Relaxed structures from a DFT study of interstitial F in amorphous In-Ga-Zn oxide (In:Ga:Zn = 1:3:2)

They can include metastable forms and reference structures, such as a clean host or a free molecule. Learned potentials proposed many of the starting structures, and made any amorphous part.

A periodic cell (FGa36In12O96Zn24, charge -1), relaxed in r2SCAN:
169
Lattice="12.8171 0 0 0 12.8171 0 0 0 12.8171" pbc="T T T"
O 4.983 9.599 0.355
O 12.552 10.775 0.412
O 2.573 12.04 0.514
Ga 12.764 5.087 0.593
O 11.538 6.429 0.587
Ga 2.89 5.09 0.703
O 6.239 7.145 0.798
Ga 9.767 0.629 0.932
O 12.587 3.234 0.91
Zn 4.351 7.804 0.851
In 0.464 8.961 1.155
Ga 9.397 9.045 1.15
O 6.181 12.32 1.19
Ga 4.395 2.754 1.358
O 2.54 9.501 1.448
Zn 6.266 10.357 1.53
O 1.383 5.446 1.649
Zn 7.734 3.43 1.657
O 8.938 7.306 1.665
Ga 12.547 12.158 1.691
O 8.405 1.439 1.797
O 4.246 4.546 1.817
O 11.084 9.044 1.957
O 8.147 10.09 1.982
Zn 2.674 0.178 2.146
Ga 6.792 0.785 2.304
Ga 7.226 7.055 2.329
O 10.804 12.644 2.266
O 6.077 2.538 2.427
Ga 0.094 2.396 2.545
In 10.876 6.903 2.523
O 0.734 0.676 2.554
O 3.484 1.803 2.649
O 3.873 7.09 2.576
O 11.657 5.02 2.871
O 0.513 7.785 2.869
O 8.824 4.359 2.968
O 6.483 5.524 3.105
Ga 3.181 10.167 3.114
O 5.014 10.458 3.083
O 0.129 10.989 3.195
O 11.183 2.253 3.285
Ga 2.279 7.484 3.408
Zn 0.659 5.176 3.497
Ga 4.564 5.544 3.451
Ga 10.463 3.9 3.618
O 2.731 11.846 3.736
O 7.241 8.179 3.813
Ga 8.244 9.726 3.826
O 0.966 3.288 3.851
O 6.101 0.442 3.972
Ga 10.854 0.562 3.997
In 11.605 9.577 4.012
Ga 7.624 4.748 4.349
O 2.347 5.821 4.285
Ga 5.66 2.233 4.412
O 10.603 7.69 4.38
O 2.661 8.976 4.409
In 2.724 2.541 4.547
Ga 5.578 11.527 4.451
Ga 0.98 12.118 4.524
O 4.466 3.724 4.563
O 9.78 10.456 4.576
O 7.266 10.933 4.787
O 7.212 3.063 5.033
O 9.373 0.711 5.066
O 12.136 0.021 5.174
O 4.85 6.296 5.184
O 1.822 0.92 5.427
O 10.079 4.064 5.403
Zn 6.41 7.43 5.397
O 12.77 5.613 5.555
O 7.653 5.872 5.764
Zn 11.787 7.337 5.834
O 12.534 9.141 5.869
O 4.651 1.455 6.02
Ga 1.737 5.727 6.018
In 8.819 11.76 5.989
O 4.77 11.277 6.067
In 8.891 2.419 6.179
Zn 1.798 9.241 6.157
O 1.415 11.213 6.197
In 3.175 12.504 6.446
In 4.675 4.807 6.554
O 2.564 4.196 6.718
Zn 12.786 1.051 6.767
In 11.629 4.46 6.825
O 1.919 7.292 6.847
Zn 8.962 5.778 7.07
O 6.364 8.394 7.053
Zn 5.885 10.235 7.226
O 7.615 1.148 7.322
O 11.396 2.405 7.299
Zn 12.41 10.565 7.263
Ga 5.797 1.718 7.438
O 10.744 6.527 7.378
O 7.657 10.96 7.522
O 10.371 11.22 7.629
O 5.801 3.561 7.71
O 9.122 3.688 7.868
O 1.453 1.677 8.023
O 2.851 9.316 8.131
O 4.458 6.279 8.23
Ga 1.73 3.461 8.277
Ga 2.948 7.509 8.325
O 12.61 12.469 8.32
O 0.214 4.521 8.4
Ga 8.982 10.308 8.554
O 3.116 12.211 8.556
In 6.325 7.197 8.666
O 12.352 9.075 8.68
Zn 7.297 4.006 8.83
O 7.932 5.865 8.792
Ga 11.052 7.817 8.771
Ga 10.41 2.718 8.869
O 5.631 0.963 9.099
O 9.341 8.632 9.138
Ga 1.431 0.143 9.154
F 5.184 10.307 9.17
Ga 10.924 12.258 9.175
In 7.771 0.724 9.444
O 10.004 1.038 9.418
Ga 3.134 10.482 9.508
O 2.797 3.716 9.758
O 2.45 6.693 9.866
O 8.867 11.616 9.875
Zn 4.126 0.356 10.047
Zn 9.478 5.634 10.009
Zn 3.907 5.319 10.056
O 11.253 6.603 10.139
O 7.685 2.736 10.239
Zn 12.424 4.783 10.243
O 10.466 3.928 10.297
Zn 0.235 9.775 10.344
O 1.492 11.293 10.292
O 11.532 11.139 10.517
O 6.362 7.773 10.611
O 2.302 1.004 10.703
O 5.605 4.878 10.815
O 0.198 2.81 10.935
Zn 8.345 8.486 10.921
O 3.434 9.56 11.093
Ga 2.06 2.815 11.205
Zn 5.506 9.456 11.217
O 7.32 0.287 11.513
Zn 6.194 3.159 11.5
O 8.835 6.675 11.518
Ga 1.692 7.019 11.486
O 4.586 11.925 11.478
Zn 9.06 3.149 11.616
Ga 8.208 11.516 11.613
O 0.713 5.415 11.722
O 7.383 9.95 11.767
Zn 10.788 7.261 11.913
O 0.595 8.458 11.856
Zn 1.34 12.464 11.933
In 6.874 6.064 12
O 10.088 9.15 12.226
Ga 11.035 10.8 12.203
Ga 12.083 2.098 12.325
Ga 5.688 0.2 12.391
O 3.204 6.616 12.526
O 10.256 1.97 12.562
O 5.215 1.97 12.653
O 7.655 4.085 12.676
Ga 3.448 10.552 12.711
O 12.599 0.417 12.79
O 2.863 3.367 12.762
O 9.622 11.865 12.761

A periodic cell (FGa36In12O96Zn24, charge -1), relaxed in HSE06:
169
Lattice="12.8171 0 0 0 12.8171 0 0 0 12.8171" pbc="T T T"
O 4.991 9.598 0.346
O 12.533 10.774 0.433
O 2.556 12.018 0.48
Ga 12.758 5.078 0.585
O 11.496 6.375 0.582
Ga 2.882 5.082 0.708
O 6.242 7.135 0.803
Ga 9.751 0.625 0.933
O 12.563 3.231 0.904
Zn 4.352 7.804 0.858
In 0.497 8.984 1.149
Ga 9.406 9.034 1.159
O 6.183 12.338 1.194
Ga 4.412 2.755 1.354
O 2.56 9.502 1.446
Zn 6.261 10.376 1.527
O 1.37 5.418 1.645
Zn 7.735 3.426 1.66
O 8.943 7.304 1.686
Ga 12.523 12.161 1.701
O 8.393 1.433 1.798
O 4.225 4.533 1.834
O 11.093 9.028 1.955
O 8.147 10.071 1.973
Zn 2.643 0.152 2.111
Ga 6.778 0.8 2.313
Ga 7.229 7.055 2.333
O 10.79 12.662 2.277
O 6.073 2.545 2.444
O 0.718 0.686 2.527
Ga 0.073 2.398 2.531
In 10.89 6.899 2.512
O 3.472 1.775 2.582
O 3.878 7.08 2.585
O 0.537 7.79 2.831
O 11.652 5.026 2.897
O 8.822 4.342 2.982
O 6.487 5.52 3.102
Ga 3.194 10.159 3.11
O 5.02 10.464 3.086
O 0.098 11.005 3.215
O 11.178 2.263 3.293
Ga 4.575 5.539 3.445
Ga 2.283 7.481 3.405
Zn 0.663 5.164 3.497
Ga 10.461 3.907 3.633
O 2.709 11.83 3.699
O 0.969 3.274 3.827
O 7.226 8.183 3.81
Ga 8.233 9.721 3.812
O 6.079 0.448 3.969
Ga 10.866 0.58 4.007
In 11.609 9.563 4.003
Ga 7.62 4.74 4.347
O 2.329 5.835 4.296
In 2.72 2.491 4.442
O 10.64 7.681 4.363
O 2.668 8.971 4.401
Ga 5.589 11.529 4.45
Ga 5.67 2.22 4.465
Ga 0.993 12.11 4.536
O 4.437 3.669 4.581
O 9.779 10.415 4.572
O 7.29 10.969 4.743
O 9.402 0.702 5.106
O 7.218 3.064 5.055
O 12.166 0.06 5.17
O 4.87 6.234 5.184
O 1.885 0.904 5.401
O 10.088 4.04 5.417
Zn 6.41 7.408 5.4
O 12.764 5.6 5.578
O 7.697 5.89 5.726
Zn 11.79 7.335 5.837
O 12.538 9.147 5.858
Ga 1.724 5.736 6.025
In 8.854 11.726 5.963
O 4.702 1.419 6.063
Zn 1.807 9.244 6.148
O 4.771 11.262 6.052
In 8.895 2.415 6.195
O 1.433 11.22 6.202
In 3.2 12.505 6.45
In 4.633 4.777 6.563
Zn 12.761 1.054 6.789
O 2.553 4.24 6.762
In 11.62 4.459 6.835
O 1.916 7.297 6.853
Zn 8.961 5.789 7.067
O 6.334 8.37 7.057
Zn 5.894 10.224 7.22
O 11.389 2.418 7.321
Zn 12.407 10.555 7.266
O 7.629 1.186 7.372
O 10.744 6.536 7.383
Ga 5.811 1.726 7.481
O 7.689 10.919 7.465
O 10.384 11.229 7.633
O 5.793 3.573 7.715
O 9.133 3.698 7.87
O 1.445 1.682 8.008
O 2.859 9.308 8.134
O 4.45 6.276 8.228
Ga 1.712 3.463 8.281
Ga 2.943 7.505 8.329
O 12.609 12.477 8.334
O 0.191 4.51 8.408
Ga 8.992 10.323 8.546
O 3.122 12.222 8.552
In 6.307 7.183 8.666
O 12.346 9.072 8.682
Zn 7.309 4.007 8.813
O 7.922 5.875 8.778
Ga 11.045 7.823 8.776
Ga 10.405 2.724 8.883
Ga 1.437 0.151 9.141
O 5.646 0.988 9.143
O 9.346 8.651 9.134
F 5.19 10.34 9.15
Ga 10.928 12.264 9.183
O 10.018 1.044 9.437
In 7.786 0.757 9.472
Ga 3.129 10.487 9.492
O 2.778 3.715 9.758
O 2.462 6.709 9.881
O 8.851 11.635 9.853
Zn 3.9 5.309 10.046
Zn 9.469 5.644 10
Zn 4.125 0.352 10.054
O 11.234 6.615 10.142
O 7.7 2.76 10.245
Zn 12.412 4.789 10.249
O 10.458 3.938 10.302
Zn 0.231 9.778 10.343
O 1.49 11.294 10.269
O 11.514 11.132 10.524
O 6.36 7.775 10.595
O 2.287 1.008 10.691
O 5.599 4.899 10.831
Zn 8.337 8.486 10.903
O 0.192 2.811 10.953
O 3.456 9.589 11.076
Ga 2.05 2.815 11.204
Zn 5.514 9.465 11.203
O 7.34 0.294 11.523
Zn 6.205 3.183 11.499
O 8.812 6.675 11.51
Ga 1.692 7.017 11.495
O 4.602 11.95 11.495
Zn 9.066 3.17 11.637
Ga 8.219 11.52 11.597
O 0.701 5.427 11.721
O 7.388 9.963 11.731
Zn 10.758 7.245 11.926
O 0.615 8.466 11.868
Zn 1.324 12.463 11.916
In 6.865 6.073 12.001
O 10.085 9.146 12.238
Ga 11.029 10.793 12.211
Ga 12.07 2.086 12.327
Ga 5.712 0.219 12.395
O 3.187 6.615 12.55
O 10.248 1.963 12.569
O 5.236 1.985 12.655
O 2.869 3.376 12.744
O 7.656 4.102 12.685
Ga 3.472 10.562 12.693
O 12.58 0.406 12.78
O 9.62 11.862 12.76
